Relaxed crystal structures

InGa2Te3 (C2/m), relaxed in r2SCAN:
{"group": "C2/m", "cell": {"a": 18.571, "b": 4.173, "c": 11.104, "beta": 108.23}, "sites": [["In", "4i", 0.1407, 0, 0.4185], ["Ga", "4i", 0.2399, 0, 0.2959], ["Ga", "4i", 0.4395, 0, 0.915], ["Te", "4i", 0.147, 0, 0.0581], ["Te", "4i", 0.166, 0, 0.6843], ["Te", "4i", 0.4637, 0, 0.6885]]}

InGa3Se4 (P63mc), relaxed in r2SCAN:
{"group": "P6_3mc", "cell": {"a": 3.834, "c": 33.788}, "sites": [["In", "2a", 0, 0, 0], ["Ga", "2a", 0, 0, 0.0776], ["Ga", "2b", "1/3", "2/3", 0.2492], ["Ga", "2b", "1/3", "2/3", 0.3215], ["Se", "2a", 0, 0, 0.2159], ["Se", "2a", 0, 0, 0.3548], ["Se", "2b", "1/3", "2/3", 0.4594], ["Se", "2b", "1/3", "2/3", 0.611]]}

InGa2Te3 (C2/m), relaxed in LDA:
{"group": "C2/m", "cell": {"a": 17.155, "b": 4.118, "c": 10.489, "beta": 103.49}, "sites": [["In", "4i", 0.1392, 0, 0.4252], ["Ga", "4i", 0.2461, 0, 0.29], ["Ga", "4i", 0.4382, 0, 0.9163], ["Te", "4i", 0.1547, 0, 0.0501], ["Te", "4i", 0.1548, 0, 0.6965], ["Te", "4i", 0.4685, 0, 0.6788]]}
